Relaxed crystal structures

Au2InGa3 (P-4m2), relaxed in r2SCAN:
{"group": "P-4m2", "cell": {"a": 4.389, "c": 6.297}, "sites": [["In", "1a", 0, 0, 0], ["Ga", "1b", 0.5, 0.5, 0], ["Ga", "1c", 0.5, 0.5, 0.5], ["Ga", "1d", 0, 0, 0.5], ["Au", "2g", 0, 0.5, 0.2657]]}

Mg2Ag3In (P-3m1), relaxed in r2SCAN:
{"group": "P-3m1", "cell": {"a": 4.708, "c": 5.771}, "sites": [["In", "1a", 0, 0, 0], ["Mg", "2d", "1/3", "2/3", 0.3278], ["Ag", "1b", 0, 0, 0.5], ["Ag", "2d", "1/3", "2/3", 0.8203]]}

Ag3Zn2In (P-3m1), relaxed in r2SCAN:
{"group": "P-3m1", "cell": {"a": 4.566, "c": 5.64}, "sites": [["In", "1a", 0, 0, 0], ["Zn", "2d", "1/3", "2/3", 0.3105], ["Ag", "1b", 0, 0, 0.5], ["Ag", "2d", "1/3", "2/3", 0.789]]}

Ag3Cd2In (P-3m1), relaxed in r2SCAN:
{"group": "P-3m1", "cell": {"a": 4.756, "c": 5.839}, "sites": [["In", "1a", 0, 0, 0], ["Cd", "2d", "1/3", "2/3", 0.3404], ["Ag", "1b", 0, 0, 0.5], ["Ag", "2d", "1/3", "2/3", 0.8368]]}

Ag3Cd2In (P2/c), relaxed in r2SCAN:
{"group": "P2/c", "cell": {"a": 5.703, "b": 5.185, "c": 7.801, "beta": 95.23}, "sites": [["Ag", "2e", 0, 0.1719, 0.25], ["Ag", "4g", 0.3333, 0.1719, 0.5832], ["Cd", "4g", 0.1618, 0.3163, 0.9155], ["In", "2f", 0.5, 0.3186, 0.25]]}

Au3Cd2In (P-3m1), relaxed in PBEsol:
{"group": "P-3m1", "cell": {"a": 4.726, "c": 5.781}, "sites": [["In", "1a", 0, 0, 0], ["Cd", "2d", "1/3", "2/3", 0.3468], ["Au", "1b", 0, 0, 0.5], ["Au", "2d", "1/3", "2/3", 0.8448]]}

Ag3Au2In (R32), relaxed in r2SCAN:
{"group": "R32", "cell": {"a": 5.073, "c": 14.521}, "sites": [["In", "3a", 0, 0, 0], ["Au", "6c", 0, 0, 0.333], ["Ag", "9e", 0.3323, 0, 0.5]]}

Au3Cd2In (P2/c), relaxed in r2SCAN:
{"group": "P2/c", "cell": {"a": 5.69, "b": 5.155, "c": 7.852, "beta": 93.79}, "sites": [["Au", "2e", 0, 0.1891, 0.25], ["Au", "4g", 0.3386, 0.1904, 0.5834], ["Cd", "4g", 0.1581, 0.3017, 0.9153], ["In", "2f", 0.5, 0.3028, 0.25]]}

InGa3Al2 (P4/mmm), relaxed in PBEsol:
{"group": "P4/mmm", "cell": {"a": 3.004, "c": 12.261}, "sites": [["In", "1a", 0, 0, 0], ["Ga", "2h", 0.5, 0.5, 0.191], ["Al", "2g", 0, 0, 0.3458], ["Ga", "1d", 0.5, 0.5, 0.5]]}

Ag3Hg2In (P2/c), relaxed in r2SCAN:
{"group": "P2/c", "cell": {"a": 5.71, "b": 5.319, "c": 7.838, "beta": 95.59}, "sites": [["Ag", "2e", 0, 0.1674, 0.25], ["Ag", "4g", 0.331, 0.1617, 0.583], ["Hg", "4g", 0.1674, 0.3219, 0.916], ["In", "2f", 0.5, 0.3264, 0.25]]}

Ag3Hg2In (P2/c), relaxed in PBEsol:
{"group": "P2/c", "cell": {"a": 5.655, "b": 5.208, "c": 7.745, "beta": 95.52}, "sites": [["Ag", "2e", 0, 0.1678, 0.25], ["Ag", "4g", 0.333, 0.1644, 0.5833], ["Hg", "4g", 0.1655, 0.3216, 0.9161], ["In", "2f", 0.5, 0.3244, 0.25]]}

Ag2Au3In (R32), relaxed in r2SCAN:
{"group": "R32", "cell": {"a": 5.11, "c": 14.329}, "sites": [["In", "3a", 0, 0, 0], ["Ag", "6c", 0, 0, 0.3324], ["Au", "9e", 0.3309, 0, 0.5]]}

Ag3Au2In (C2/m), relaxed in r2SCAN:
{"group": "C2/m", "cell": {"a": 9.119, "b": 4.18, "c": 5.908, "beta": 106.19}, "sites": [["In", "2a", 0, 0, 0], ["Au", "4i", 0.3345, 0, 0.172], ["Ag", "4i", 0.3323, 0, 0.6613], ["Ag", "2c", 0, 0, 0.5]]}

Ag3Au2In (P-3m1), relaxed in r2SCAN:
{"group": "P-3m1", "cell": {"a": 4.656, "c": 5.794}, "sites": [["In", "1a", 0, 0, 0], ["Ag", "2d", "1/3", "2/3", 0.3358], ["Ag", "1b", 0, 0, 0.5], ["Au", "2d", "1/3", "2/3", 0.8245]]}

Ag3Au2In (Pmmm), relaxed in r2SCAN:
{"group": "Pmmm", "cell": {"a": 2.952, "b": 4.073, "c": 9.034}, "sites": [["In", "1a", 0, 0, 0], ["Au", "2t", 0.5, 0.5, 0.1761], ["Ag", "2q", 0, 0, 0.3408], ["Ag", "1h", 0.5, 0.5, 0.5]]}
